Relaxed point defects in In2C3N6 (R-3c)

Each is one defect in a periodic cell, named by the atoms that it adds and removes. Nearby atoms may have rearranged, and its site needn't be the most stable one. Unless it was free, the lattice is the bulk crystal's, which may come from another functional.

One N vacancy (C18In12N35, charge -3), loosely relaxed in r2SCAN:
65
Lattice="-3.0476 -1.7595 -9.638 -9.1428 -5.2786 0 -9.1428 5.2786 0" pbc="T T T"
In -6.096 -3.481 -9.595
In -12.073 -3.408 -9.593
In -9.319 1.811 -9.596
N -11.323 -1.633 -8.576
N -5.399 -1.709 -8.512
N -11.194 1.59 -8.516
N -10.887 -4.865 -8.414
N -7.953 -3.766 -8.412
N -17.704 -1.723 -8.406
N -14.092 0.322 -8.45
N -8.24 0.415 -8.342
N -13.762 -3.59 -8.242
C -10.929 -1.67 -7.403
C -5.112 -1.617 -7.332
C -14.378 -0.013 -7.286
C -11.318 1.709 -7.293
C -10.955 -5.215 -7.245
C -8.11 -3.705 -7.201
C -17.471 -1.686 -7.199
C -8.075 0.058 -7.2
C -14.065 -3.498 -7.079
N -10.632 -1.692 -6.236
N -10.965 -5.566 -6.075
N -4.859 -1.448 -6.14
N -7.816 -0.353 -6.059
N -14.611 -0.265 -6.131
N -11.465 1.765 -6.088
N -8.294 -3.659 -5.995
N -17.267 -1.623 -5.997
N -14.452 -3.472 -5.898
In -8.951 -1.808 -4.898
In -12.194 3.474 -4.944
In -15.323 -1.81 -4.81
In -18.313 -0.03 -4.756
In -6.026 0.001 -4.844
In -12.186 -0.247 -4.717
N -7.081 -1.579 -3.652
N -4.166 -0.271 -3.745
N -6.974 1.663 -3.659
N -9.71 -3.511 -3.64
N -16.487 -0.368 -3.57
N -9.993 -0.362 -3.616
N -10.369 3.807 -3.632
N -12.773 1.893 -3.517
N -14.003 -1.877 -2.889
C -3.954 -0.22 -2.531
C -7.234 1.836 -2.475
C -9.807 -3.352 -2.417
C -7.094 -1.754 -2.441
C -9.909 -0.174 -2.421
C -16.309 -0.087 -2.391
C -13.086 1.954 -2.351
C -10.352 3.506 -2.446
C -14.011 -1.839 -1.705
N -3.698 -0.144 -1.35
N -7.446 2.081 -1.298
N -10.386 3.207 -1.266
N -9.946 -3.174 -1.227
N -7.143 -1.934 -1.232
N -9.871 -0.006 -1.198
N -16.118 0.127 -1.207
N -13.337 1.998 -1.139
In -12.206 -3.308 -0.236
In -6.056 -3.484 -0.065
In -9.248 1.76 -0.028

One N vacancy (C18In12N35, charge +1), loosely relaxed in r2SCAN:
65
Lattice="-3.0476 -1.7595 -9.638 -9.1428 -5.2786 0 -9.1428 5.2786 0" pbc="T T T"
In -12.174 -3.516 -9.578
In -6.1 -3.484 -9.524
In -9.307 1.815 -9.506
N -7.89 0.438 -8.592
N -14.077 -3.802 -8.469
N -5.462 -1.678 -8.453
N -10.95 -4.942 -8.424
N -7.977 -3.816 -8.433
N -17.682 -1.712 -8.438
N -11.562 -1.726 -8.412
N -11.097 1.419 -8.399
N -14.024 0.336 -8.237
C -7.93 0.057 -7.41
C -14.338 -3.654 -7.284
C -17.42 -1.595 -7.25
C -5.171 -1.581 -7.267
C -10.995 -5.281 -7.246
C -8.223 -3.667 -7.243
C -11.281 -1.608 -7.225
C -11.32 1.585 -7.203
C -14.03 -0.038 -7.078
N -7.908 -0.315 -6.25
N -10.979 -5.62 -6.069
N -14.631 -3.551 -6.096
N -8.497 -3.56 -6.055
N -17.182 -1.432 -6.061
N -4.915 -1.442 -6.078
N -11.027 -1.446 -6.038
N -11.566 1.704 -6.016
N -13.975 -0.42 -5.897
In -15.365 -1.812 -4.965
In -9.122 -1.746 -4.969
In -12.207 3.497 -4.894
In -6.082 -0.01 -4.8
In -9.182 -5.277 -4.734
In -12.163 -0.029 -4.668
N -7.34 -1.403 -3.663
N -9.775 -3.484 -3.614
N -16.398 -0.365 -3.603
N -4.239 -0.359 -3.616
N -10.287 -0.332 -3.62
N -12.844 1.735 -3.562
N -6.683 1.799 -3.605
N -10.385 3.83 -3.55
N -13.188 -1.542 -3.071
C -7.301 -1.742 -2.482
C -10.049 -3.355 -2.431
C -16.117 -0.188 -2.429
C -10.044 -0.145 -2.434
C -3.987 -0.145 -2.437
C -13.103 1.89 -2.375
C -6.99 1.952 -2.425
C -10.364 3.512 -2.369
C -13.139 -1.981 -1.982
N -7.326 -2.079 -1.307
N -3.714 0.016 -1.255
N -7.274 2.14 -1.251
N -10.295 -3.172 -1.244
N -15.811 -0.04 -1.25
N -9.775 -0.013 -1.248
N -13.344 2.101 -1.193
N -10.401 3.192 -1.182
In -12.17 -3.479 -0.184
In -6.094 -3.477 -0.112
In -9.185 1.747 -0.067

One N vacancy (C18In12N35, charge -1), loosely relaxed in r2SCAN:
65
Lattice="-3.0476 -1.7595 -9.638 -9.1428 -5.2786 0 -9.1428 5.2786 0" pbc="T T T"
In -6.085 -3.444 -9.558
In -12.151 -3.469 -9.543
N -5.397 -1.619 -8.565
N -7.954 -3.76 -8.468
N -17.701 -1.653 -8.471
N -7.892 0.425 -8.483
N -10.926 -4.88 -8.392
N -14.023 -3.691 -8.445
N -11.52 -1.69 -8.367
N -10.959 1.418 -8.4
N -13.996 0.395 -8.218
C -5.12 -1.57 -7.374
C -14.268 -3.598 -7.256
C -8.212 -3.641 -7.276
C -17.407 -1.581 -7.288
C -7.946 0.038 -7.331
C -10.979 -5.273 -7.235
C -11.273 -1.624 -7.169
C -11.22 1.536 -7.206
C -14.028 -0.007 -7.065
N -4.88 -1.481 -6.173
N -7.913 -0.35 -6.151
N -10.965 -5.666 -6.075
N -8.512 -3.565 -6.095
N -14.563 -3.545 -6.059
N -17.154 -1.468 -6.093
N -11.051 -1.533 -5.968
N -11.521 1.6 -6.018
N -14.012 -0.407 -5.892
In -12.206 3.409 -4.954
In -15.356 -1.836 -4.902
In -9.104 -1.756 -4.949
In -6.082 -0.044 -4.871
In -18.314 -0.032 -4.771
In -12.233 -0.16 -4.566
N -4.25 -0.459 -3.701
N -16.447 -0.382 -3.652
N -9.728 -3.508 -3.638
N -7.312 -1.44 -3.632
N -12.837 1.697 -3.563
N -6.743 1.721 -3.65
N -10.389 3.781 -3.57
N -10.3 -0.393 -3.539
N -13.526 -1.374 -2.871
C -3.976 -0.245 -2.521
C -16.243 -0.078 -2.474
C -7.092 1.843 -2.475
C -9.918 -3.36 -2.433
C -7.261 -1.69 -2.435
C -10.062 -0.166 -2.361
C -13.098 1.856 -2.377
C -10.364 3.477 -2.387
C -13.519 -1.83 -1.739
N -3.672 -0.057 -1.356
N -16.065 0.151 -1.293
N -7.362 2.028 -1.303
N -10.123 -3.175 -1.245
N -7.255 -1.931 -1.234
N -9.8 0.009 -1.178
N -13.329 2.063 -1.194
N -10.396 3.169 -1.196
In -12.207 -3.354 -0.322
In -6.097 -3.453 -0.114
In -15.232 -1.697 -0.074
In -9.144 1.789 -0.013

One C vacancy (C17In12N36, charge -4), loosely relaxed in r2SCAN:
65
Lattice="-3.0476 -1.7595 -9.638 -9.1428 -5.2786 0 -9.1428 5.2786 0" pbc="T T T"
In -15.256 -5.2 -9.615
In -12.168 -3.483 -9.632
In -18.265 -3.402 -9.535
N -10.991 -4.972 -8.591
N -11.435 -1.762 -8.5
N -7.981 -3.787 -8.373
N -14.023 -3.727 -8.411
N -17.579 -1.64 -8.448
N -10.949 1.74 -8.394
N -14.515 -0.279 -8.263
N -7.929 0.477 -8.316
N -5.556 -1.523 -8.227
C -11.367 -5.059 -7.404
C -17.289 -1.605 -7.255
C -11.235 -1.635 -7.305
C -8.314 -3.732 -7.207
C -14.308 -3.596 -7.229
C -7.979 0.059 -7.17
C -11.152 1.832 -7.197
C -5.222 -1.518 -7.059
C -14.31 -0.228 -7.082
N -11.774 -5.059 -6.274
N -14.647 -3.517 -6.057
N -17.073 -1.543 -6.06
N -11.049 -1.411 -6.111
N -8.672 -3.699 -6.019
N -7.954 -0.356 -6.02
N -11.444 1.874 -6.002
N -4.936 -1.541 -5.859
N -14.11 -0.206 -5.839
In -9.209 -1.866 -4.943
In -15.244 -1.745 -4.803
In -2.869 -1.521 -4.84
In -12.2 0.119 -4.816
In -18.566 -0.202 -4.708
In -6.067 -0.024 -4.73
N -7.338 -1.503 -3.672
N -10.426 -0.521 -3.675
N -16.573 -0.415 -3.56
N -6.608 1.755 -3.556
N -12.677 1.905 -3.601
N -9.771 -3.538 -3.504
N -13.404 -1.341 -3.481
N -4.216 -0.24 -3.537
N -9.46 2.225 -3.296
C -7.264 -1.776 -2.481
C -10.074 -0.314 -2.513
C -13.126 1.9 -2.455
C -16.263 -0.171 -2.401
C -4.1 0.08 -2.35
N -9.456 2.923 -2.409
C -10.087 -3.392 -2.339
C -13.327 -1.601 -2.292
C -6.767 1.898 -2.335
N -9.68 -0.142 -1.38
N -7.242 -2.029 -1.29
N -13.452 1.975 -1.288
N -10.357 -3.22 -1.154
N -15.929 0.026 -1.242
N -3.968 0.283 -1.163
N -6.981 2.087 -1.161
N -13.302 -1.852 -1.091
In -6.069 -3.45 -0.055
In -9.299 1.867 -0.047
In -11.912 3.493 -0.024

One C vacancy (C17In12N36, charge -3, atomic moments summing to 0.7 μB), loosely relaxed in r2SCAN:
65
Lattice="-3.0476 -1.7595 -9.638 -9.1428 -5.2786 0 -9.1428 5.2786 0" pbc="T T T"
In -15.216 -5.268 -9.61
In -12.188 -3.369 -9.572
In -18.267 -3.421 -9.5
In -15.046 1.698 -9.538
N -10.975 -4.829 -8.513
N -11.61 -1.539 -8.508
N -14.053 -3.765 -8.366
N -7.983 -3.696 -8.371
N -17.603 -1.633 -8.41
N -7.918 0.392 -8.351
N -10.973 1.661 -8.38
N -5.463 -1.683 -8.265
N -14.616 -0.096 -8.214
C -11.34 -4.973 -7.328
C -11.295 -1.456 -7.33
C -8.3 -3.673 -7.193
C -14.342 -3.617 -7.187
C -17.306 -1.588 -7.216
C -7.949 -0.005 -7.194
C -11.21 1.784 -7.191
C -5.175 -1.602 -7.079
C -14.353 -0.12 -7.043
N -11.725 -5.026 -6.19
N -11.014 -1.309 -6.143
N -8.653 -3.67 -6.008
N -14.674 -3.521 -6.013
N -17.082 -1.509 -6.024
N -7.903 -0.403 -6.041
N -11.516 1.868 -6.002
N -4.916 -1.514 -5.882
N -14.103 -0.213 -5.821
In -9.211 -1.841 -4.931
In -15.251 -1.742 -4.776
In -2.861 -1.525 -4.828
In -12.211 0.105 -4.773
In -6.048 -0.026 -4.702
In -9.403 -5.424 -4.636
N -9.135 1.747 -4.162
N -7.357 -1.441 -3.631
N -10.462 -0.555 -3.608
N -9.737 -3.494 -3.467
N -13.405 -1.357 -3.475
N -16.567 -0.459 -3.485
N -4.211 -0.289 -3.49
N -6.489 1.753 -3.457
N -12.683 1.878 -3.527
N -9.539 2.395 -3.346
C -10.145 -0.299 -2.45
C -7.283 -1.709 -2.437
C -13.081 1.941 -2.371
C -10.05 -3.336 -2.302
C -13.355 -1.681 -2.302
C -16.236 -0.171 -2.342
C -3.988 -0.062 -2.306
C -6.836 1.928 -2.292
N -9.782 -0.026 -1.322
N -7.264 -1.959 -1.245
N -15.887 0.058 -1.192
N -13.385 2.106 -1.195
N -7.203 2.167 -1.156
N -10.321 -3.15 -1.118
N -13.37 -2.008 -1.118
N -3.697 0.047 -1.122
In -9.362 2.063 -0.21
In -6.085 -3.406 -0.025

One In vacancy (C18In11N36, charge -3), loosely relaxed in r2SCAN:
65
Lattice="-3.0476 -1.7595 -9.638 -9.1428 -5.2786 0 -9.1428 5.2786 0" pbc="T T T"
In -12.188 -3.521 -9.575
In -9.148 1.757 -9.563
N -11.049 -5.047 -8.498
N -8.141 -3.9 -8.352
N -14.074 -3.735 -8.448
N -17.684 -1.762 -8.387
N -11.445 -1.779 -8.449
N -5.36 -1.57 -8.385
N -13.888 0.155 -8.369
N -7.916 0.365 -8.365
N -10.988 1.394 -8.437
C -11.054 -5.313 -7.301
C -14.326 -3.6 -7.26
C -11.206 -1.622 -7.262
C -11.247 1.597 -7.255
C -8.322 -3.713 -7.186
C -17.367 -1.626 -7.216
C -5.132 -1.509 -7.209
C -13.959 -0.104 -7.202
C -7.951 0.046 -7.188
N -11.003 -5.588 -6.114
N -14.622 -3.513 -6.074
N -10.98 -1.407 -6.074
N -11.52 1.75 -6.079
N -8.484 -3.549 -5.951
N -4.927 -1.466 -5.978
N -17.089 -1.446 -6.039
N -14.015 -0.33 -5.971
N -7.929 -0.264 -6.004
In -9.125 -1.772 -4.902
In -15.226 -1.736 -4.866
In -9.158 -5.272 -4.768
In -3.08 -1.753 -4.845
In -12.213 0.015 -4.761
In -6.037 -0.007 -4.755
N -10.35 3.829 -3.727
N -9.81 -3.488 -3.565
N -7.321 -1.414 -3.583
N -16.443 -0.351 -3.558
N -10.332 -0.355 -3.609
N -4.199 -0.266 -3.646
N -12.794 1.772 -3.643
N -6.712 1.787 -3.586
N -13.393 -1.459 -3.535
C -13.167 1.741 -2.453
C -10.165 3.526 -2.529
C -10.104 -3.347 -2.389
C -7.288 -1.756 -2.41
C -16.223 -0.189 -2.363
C -10.052 -0.158 -2.434
C -4.082 0.017 -2.438
C -6.965 1.884 -2.388
C -13.371 -1.713 -2.338
N -10.019 3.29 -1.366
N -9.741 -0.012 -1.26
N -4.018 0.247 -1.265
N -13.46 1.697 -1.294
N -10.371 -3.153 -1.211
N -7.317 -2.099 -1.237
N -15.983 -0.055 -1.172
N -7.203 2.015 -1.197
N -13.384 -1.974 -1.143
In -3.067 1.686 -0.055
In -15.186 1.768 -0.078
In -9.194 1.813 -0.095

One In vacancy (C18In11N36, charge -2, atomic moments summing to 0.7 μB), loosely relaxed in r2SCAN:
65
Lattice="-3.0476 -1.7595 -9.638 -9.1428 -5.2786 0 -9.1428 5.2786 0" pbc="T T T"
In -12.189 -3.527 -9.576
In -9.148 1.767 -9.545
N -11.035 -5.033 -8.479
N -8.129 -3.892 -8.355
N -14.082 -3.784 -8.433
N -17.67 -1.755 -8.376
N -11.505 -1.757 -8.444
N -5.347 -1.59 -8.398
N -13.912 0.165 -8.381
N -7.907 0.359 -8.367
N -10.985 1.39 -8.425
C -11.051 -5.314 -7.286
C -11.245 -1.609 -7.259
C -8.321 -3.709 -7.191
C -14.326 -3.625 -7.245
C -17.36 -1.622 -7.203
C -5.129 -1.533 -7.216
C -13.985 -0.081 -7.21
C -7.941 0.039 -7.19
C -11.252 1.598 -7.248
N -11.006 -5.603 -6.101
N -14.605 -3.517 -6.057
N -11.007 -1.403 -6.074
N -11.538 1.751 -6.073
N -8.495 -3.549 -5.958
N -4.921 -1.457 -5.991
N -17.09 -1.441 -6.023
N -14.035 -0.309 -5.983
N -7.919 -0.273 -6.006
In -9.134 -1.777 -4.913
In -15.241 -1.733 -4.867
In -9.159 -5.262 -4.767
In -12.189 3.516 -4.837
In -12.203 0.03 -4.749
In -6.056 -0.014 -4.743
N -4.199 -0.279 -3.65
N -12.819 1.786 -3.66
N -10.34 3.839 -3.707
N -9.801 -3.483 -3.568
N -13.391 -1.45 -3.559
N -7.321 -1.421 -3.591
N -16.444 -0.348 -3.557
N -10.319 -0.35 -3.611
N -6.7 1.778 -3.59
C -13.172 1.758 -2.461
C -10.16 3.538 -2.509
C -10.097 -3.349 -2.393
C -7.287 -1.759 -2.416
C -13.374 -1.718 -2.365
C -16.219 -0.184 -2.363
C -10.045 -0.157 -2.434
C -4.074 -0.006 -2.443
C -6.961 1.877 -2.393
N -9.739 -0.018 -1.258
N -4.001 0.22 -1.265
N -13.449 1.709 -1.299
N -10.006 3.306 -1.346
N -10.362 -3.16 -1.212
N -7.319 -2.098 -1.243
N -13.398 -1.995 -1.174
N -15.974 -0.049 -1.174
N -7.202 2.015 -1.206
In -3.069 1.706 -0.067
In -15.168 1.781 -0.066
In -9.185 1.804 -0.104

One interstitial N atom (C18In12N37, charge +1), loosely relaxed in r2SCAN:
67
Lattice="-3.0476 -1.7595 -9.638 -9.1428 -5.2786 0 -9.1428 5.2786 0" pbc="T T T"
In -6.136 -0.067 -9.594
In -12.257 -3.527 -9.527
In -15.301 1.715 -9.486
In -9.29 1.803 -9.457
N -11.587 -1.718 -8.454
N -11.186 1.498 -8.465
N -8.026 -3.871 -8.399
N -14.122 -3.846 -8.398
N -17.754 -1.694 -8.386
N -11.033 -4.949 -8.346
N -5.51 -1.782 -8.33
N -8.007 0.365 -8.318
N -14.064 0.275 -8.235
C -11.137 -1.477 -7.339
C -11.354 1.714 -7.274
C -11.034 -5.226 -7.154
C -14.358 -3.654 -7.213
C -8.245 -3.674 -7.209
C -17.469 -1.571 -7.208
C -5.185 -1.625 -7.158
C -14.023 -0.043 -7.061
C -7.951 0.063 -7.134
N -10.723 -1.144 -6.242
N -11.525 1.872 -6.075
N -10.981 -5.513 -5.962
N -14.626 -3.514 -6.029
N -8.481 -3.529 -6.018
N -17.209 -1.406 -6.024
N -4.891 -1.419 -5.991
N -7.839 -0.252 -5.956
N -13.928 -0.374 -5.866
In -15.384 -1.762 -4.976
In -9.054 -1.741 -4.876
In -11.991 0.1 -4.878
In -3.032 -1.712 -4.824
In -9.16 -5.231 -4.674
In -6.043 0.021 -4.679
N -12.395 -2.397 -4.318
N -16.37 -0.341 -3.608
N -10.298 -0.341 -3.615
N -12.761 1.699 -3.559
N -9.648 -3.456 -3.513
N -7.278 -1.384 -3.524
N -4.216 -0.368 -3.516
N -6.54 1.872 -3.528
N -10.355 3.86 -3.498
C -12.827 -2.326 -3.227
C -10.068 -3.339 -2.37
C -7.312 -1.72 -2.351
C -16.158 -0.162 -2.411
C -10.115 -0.159 -2.415
C -13.102 1.845 -2.388
C -6.973 1.963 -2.379
N -13.649 -1.833 -2.254
C -4.005 -0.18 -2.324
C -10.381 3.526 -2.323
N -10.456 -3.144 -1.226
N -7.408 -2.067 -1.18
N -15.96 -0.013 -1.215
N -9.905 -0.032 -1.22
N -13.416 2.068 -1.224
N -7.325 2.086 -1.22
N -13.572 -2.108 -1.057
N -3.781 -0.033 -1.132
N -10.462 3.178 -1.148
In -6.172 -3.493 -0.082
In -9.228 1.727 -0.085

One interstitial N atom (C18In12N37, charge +3), loosely relaxed in r2SCAN:
67
Lattice="-3.0476 -1.7595 -9.638 -9.1428 -5.2786 0 -9.1428 5.2786 0" pbc="T T T"
In -8.927 -5.071 -9.594
In -12.105 -3.64 -9.586
In -15.03 1.754 -9.571
N -11.456 3.003 -9.575
In -17.957 -3.596 -9.506
N -10.932 2.291 -8.602
N -11.434 -1.77 -8.504
N -17.491 -1.68 -8.453
N -13.734 0.337 -8.477
N -10.794 -4.942 -8.405
N -13.938 -3.933 -8.38
N -5.253 -1.779 -8.361
N -7.776 0.25 -8.384
N -7.701 -3.82 -8.333
C -11.509 2.112 -7.444
C -11.254 -1.544 -7.313
C -13.921 -0.019 -7.315
C -10.991 -5.259 -7.238
C -14.272 -3.745 -7.219
C -8.099 -3.624 -7.191
C -5.139 -1.629 -7.152
C -17.289 -1.517 -7.247
C -7.907 0.001 -7.186
N -11.736 1.841 -6.324
N -11.126 -5.564 -6.064
N -14.658 -3.611 -6.061
N -8.551 -3.494 -6.063
N -11.069 -1.285 -6.128
N -14.052 -0.316 -6.139
N -17.114 -1.302 -6.047
N -7.99 -0.239 -5.997
N -5.019 -1.442 -5.946
In -15.245 -1.833 -5.016
In -9.233 -1.719 -4.929
In -9.32 -5.186 -4.83
In -3.196 -1.622 -4.787
In -12.309 -0.024 -4.751
In -6.191 0.011 -4.661
N -9.962 -3.446 -3.672
N -10.415 3.837 -3.689
N -7.418 -1.455 -3.569
N -13.627 -1.362 -3.604
N -10.449 -0.325 -3.64
N -12.825 1.801 -3.64
N -4.356 -0.27 -3.477
N -6.806 1.89 -3.514
N -16.762 -0.123 -3.26
C -10.114 -3.397 -2.458
C -13.456 -1.754 -2.452
C -10.134 -0.272 -2.465
C -10.31 3.444 -2.534
C -7.28 -1.888 -2.438
C -13.07 1.887 -2.436
C -4.011 -0.154 -2.31
C -7.002 1.999 -2.314
C -16.836 -0.157 -2.089
N -10.263 3.071 -1.369
N -7.247 -2.302 -1.281
N -13.314 -2.113 -1.292
N -9.756 -0.25 -1.3
N -10.227 -3.328 -1.239
N -3.622 -0.081 -1.151
N -13.259 2.026 -1.234
N -7.191 2.128 -1.094
N -16.588 -0.382 -0.823
In -9.15 1.505 -0.299
In -12.043 -3.606 -0.059

One interstitial N atom (C18In12N37, charge -1), loosely relaxed in r2SCAN:
67
Lattice="-3.0476 -1.7595 -9.638 -9.1428 -5.2786 0 -9.1428 5.2786 0" pbc="T T T"
In -12.191 -3.509 -9.557
In -6.12 -3.515 -9.567
In -9.186 1.752 -9.543
N -11.05 1.356 -8.491
N -10.911 -4.824 -8.357
N -14.075 -3.833 -8.446
N -7.976 -3.837 -8.393
N -17.66 -1.737 -8.392
N -11.526 -1.748 -8.406
N -5.604 -1.71 -8.415
N -14.09 0.274 -8.427
N -7.917 0.323 -8.41
N -11.737 2.805 -8.229
C -14.319 -3.652 -7.259
C -5.24 -1.577 -7.254
C -11.48 1.98 -7.277
C -10.965 -5.175 -7.186
C -8.208 -3.658 -7.207
C -17.367 -1.596 -7.213
C -11.252 -1.64 -7.22
C -14.092 0 -7.236
C -7.948 0.008 -7.23
N -14.591 -3.521 -6.076
N -4.922 -1.388 -6.09
N -10.96 -5.512 -6.011
N -8.468 -3.53 -6.017
N -11.013 -1.482 -6.028
N -17.094 -1.41 -6.033
N -14.036 -0.28 -6.044
N -7.924 -0.301 -6.045
N -11.51 1.764 -6.001
In -15.212 -1.737 -4.901
In -9.138 -1.746 -4.899
In -12.171 3.494 -4.923
In -6.081 0.004 -4.76
In -12.149 0.075 -4.815
In -18.273 0.003 -4.727
N -9.748 -3.485 -3.576
N -13.37 -1.41 -3.604
N -7.307 -1.434 -3.602
N -4.21 -0.351 -3.629
N -16.406 -0.332 -3.595
N -10.314 -0.335 -3.588
N -6.704 1.796 -3.64
N -10.349 3.856 -3.576
N -12.836 1.762 -3.539
C -7.013 1.903 -2.454
C -10.056 -3.359 -2.4
C -7.295 -1.761 -2.422
C -13.383 -1.729 -2.423
C -16.163 -0.15 -2.408
C -10.07 -0.154 -2.405
C -3.962 -0.154 -2.446
C -13.134 1.902 -2.367
C -10.35 3.53 -2.398
N -3.694 -0.006 -1.263
N -7.289 2.052 -1.279
N -10.331 -3.181 -1.22
N -13.45 -2.056 -1.241
N -7.345 -2.091 -1.245
N -15.896 -0.018 -1.223
N -9.804 -0.02 -1.216
N -13.406 2.103 -1.185
N -10.411 3.192 -1.224
In -12.217 -3.502 -0.106
In -6.114 -3.523 -0.055
In -9.167 1.758 -0.071

One interstitial N atom (C18In12N37, charge -3), loosely relaxed in r2SCAN:
67
Lattice="-3.0476 -1.7595 -9.638 -9.1428 -5.2786 0 -9.1428 5.2786 0" pbc="T T T"
In -9.084 -5.108 -9.563
In -18.324 -3.427 -9.595
In -12.195 -3.448 -9.618
In -12.321 0.057 -9.605
In -6.11 -3.459 -9.509
N -11.436 -1.704 -8.532
N -11.048 -4.94 -8.44
N -7.851 -3.814 -8.375
N -14.065 -3.711 -8.432
N -17.644 -1.712 -8.356
N -5.427 -1.556 -8.413
N -7.942 0.396 -8.406
N -11.002 1.538 -8.433
N -13.992 0.565 -8.313
C -11.101 -5.282 -7.261
C -11.142 -1.624 -7.345
C -14.315 -3.63 -7.233
C -17.411 -1.734 -7.151
C -5.164 -1.497 -7.223
C -7.944 0.02 -7.242
C -11.215 1.667 -7.238
C -7.604 -4.011 -7.061
C -14.446 0.279 -7.092
N -15.594 0.81 -6.513
N -13.784 -0.581 -6.25
N -8.632 -3.783 -6.16
N -10.871 -1.485 -6.165
N -11.087 -5.629 -6.092
N -14.617 -3.577 -6.051
N -7.889 -0.358 -6.08
N -4.932 -1.415 -6.022
N -11.46 1.741 -6.043
N -17.214 -1.739 -5.943
In -9.03 -1.998 -5.082
In -15.183 -1.598 -4.995
In -12.177 -0.091 -4.898
In -12.222 3.474 -4.899
In -18.253 -0.034 -4.795
In -6.115 0.032 -4.718
N -10.301 -0.396 -3.678
N -12.817 1.717 -3.652
N -9.841 -3.525 -3.587
N -13.301 -1.539 -3.602
N -7.307 -1.489 -3.638
N -4.252 -0.364 -3.565
N -6.696 1.821 -3.563
N -10.38 3.846 -3.635
N -16.424 -0.392 -3.511
C -10.071 -0.146 -2.502
C -13.142 1.904 -2.478
C -10.108 -3.324 -2.419
C -13.354 -1.759 -2.409
C -7.292 -1.758 -2.442
C -16.146 -0.105 -2.357
C -3.973 -0.12 -2.397
C -7.048 1.975 -2.399
C -10.349 3.562 -2.439
N -7.322 -2.028 -1.25
N -9.807 0.047 -1.312
N -13.418 2.15 -1.318
N -10.377 3.288 -1.254
N -10.355 -3.095 -1.235
N -13.448 -2.005 -1.205
N -15.857 0.119 -1.182
N -3.674 0.065 -1.227
N -7.366 2.193 -1.233
In -12.203 -3.416 -0.07

One interstitial N atom (C18In12N37, charge +2, atomic moments summing to 0.7 μB), loosely relaxed in r2SCAN:
67
Lattice="-3.0476 -1.7595 -9.638 -9.1428 -5.2786 0 -9.1428 5.2786 0" pbc="T T T"
In -12.14 -3.594 -9.571
In -15.142 1.726 -9.579
N -11.456 3.062 -9.61
In -18.004 -3.578 -9.492
N -10.902 2.27 -8.619
N -11.479 -1.723 -8.495
N -13.82 0.334 -8.459
N -10.844 -4.902 -8.376
N -13.976 -3.926 -8.371
N -7.819 -3.874 -8.386
N -5.351 -1.798 -8.376
N -17.431 -1.698 -8.416
N -7.816 0.243 -8.389
C -11.415 2.09 -7.458
C -11.26 -1.533 -7.305
C -13.963 -0.015 -7.29
C -10.987 -5.225 -7.206
C -14.296 -3.726 -7.207
C -8.155 -3.657 -7.227
C -5.167 -1.637 -7.177
C -17.254 -1.529 -7.214
C -7.917 -0.007 -7.189
N -11.703 1.837 -6.332
N -8.538 -3.508 -6.075
N -11.049 -1.314 -6.117
N -14.058 -0.321 -6.111
N -11.065 -5.537 -6.027
N -14.663 -3.583 -6.044
N -4.987 -1.434 -5.982
N -17.094 -1.316 -6.01
N -7.973 -0.25 -5.998
In -15.246 -1.816 -4.937
In -9.208 -1.737 -4.927
In -3.134 -1.668 -4.857
In -9.244 -5.208 -4.781
In -12.274 -0.004 -4.786
In -6.153 0.003 -4.676
N -12.824 1.798 -3.664
N -10.38 3.815 -3.678
N -9.867 -3.461 -3.637
N -13.552 -1.374 -3.602
N -7.394 -1.442 -3.585
N -10.427 -0.326 -3.646
N -4.299 -0.299 -3.532
N -6.76 1.843 -3.497
N -16.632 -0.286 -3.278
C -10.132 -0.242 -2.466
C -13.121 1.869 -2.47
C -10.349 3.427 -2.518
C -10.085 -3.384 -2.434
C -7.298 -1.829 -2.429
C -13.428 -1.748 -2.441
C -3.995 -0.17 -2.355
C -7.005 1.973 -2.307
C -16.63 -0.222 -2.097
N -10.383 3.039 -1.359
N -7.284 -2.201 -1.262
N -13.339 -2.103 -1.273
N -9.781 -0.192 -1.293
N -13.36 1.989 -1.276
N -10.268 -3.268 -1.229
N -3.653 -0.082 -1.183
N -7.233 2.147 -1.103
N -16.434 -0.169 -0.816
In -9.18 1.575 -0.269
In -2.942 1.675 -0.06
In -6.003 -3.442 -0.011

One interstitial N atom (C18In12N37, charge -2, atomic moments summing to 0.7 μB), loosely relaxed in r2SCAN:
67
Lattice="-3.0476 -1.7595 -9.638 -9.1428 -5.2786 0 -9.1428 5.2786 0" pbc="T T T"
In -9.085 -5.142 -9.602
In -18.298 -3.425 -9.58
In -12.181 -3.445 -9.62
In -12.283 0.076 -9.633
In -6.098 -3.449 -9.539
N -11.479 -1.691 -8.507
N -11.005 -4.91 -8.43
N -14.051 -3.733 -8.434
N -7.905 -3.723 -8.385
N -5.42 -1.581 -8.423
N -7.921 0.397 -8.409
N -13.998 0.519 -8.355
N -10.99 1.537 -8.42
N -17.652 -1.692 -8.336
C -11.056 -5.257 -7.253
C -11.185 -1.615 -7.32
C -14.305 -3.64 -7.239
C -5.156 -1.523 -7.232
C -7.936 0.024 -7.244
C -14.489 0.199 -7.173
C -11.217 1.666 -7.227
C -7.692 -3.999 -7.093
C -17.447 -1.745 -7.125
N -15.772 0.497 -6.765
N -13.875 -0.477 -6.159
N -11.043 -5.604 -6.082
N -8.544 -3.718 -6.089
N -14.602 -3.575 -6.054
N -10.925 -1.485 -6.137
N -7.89 -0.35 -6.08
N -4.928 -1.445 -6.029
N -11.48 1.744 -6.035
N -17.271 -1.785 -5.914
In -9.07 -1.923 -5.038
In -15.225 -1.681 -4.963
In -12.176 -0.058 -4.859
In -12.204 3.495 -4.901
In -18.253 -0.031 -4.78
In -6.107 0.016 -4.723
N -10.297 -0.391 -3.671
N -9.802 -3.517 -3.586
N -13.346 -1.488 -3.605
N -7.303 -1.486 -3.635
N -4.24 -0.35 -3.583
N -12.81 1.739 -3.62
N -6.683 1.81 -3.557
N -10.383 3.861 -3.627
N -16.413 -0.369 -3.533
C -10.056 -0.14 -2.495
C -10.082 -3.326 -2.417
C -7.279 -1.757 -2.44
C -13.363 -1.737 -2.414
C -16.132 -0.105 -2.372
C -3.964 -0.117 -2.413
C -13.118 1.914 -2.444
C -7.025 1.97 -2.39
C -10.339 3.575 -2.435
N -9.787 0.054 -1.31
N -13.385 2.149 -1.275
N -10.339 -3.099 -1.237
N -13.429 -2.002 -1.214
N -7.303 -2.027 -1.247
N -15.836 0.101 -1.198
N -3.665 0.06 -1.241
N -7.332 2.191 -1.224
N -10.353 3.302 -1.247
In -12.192 -3.425 -0.085
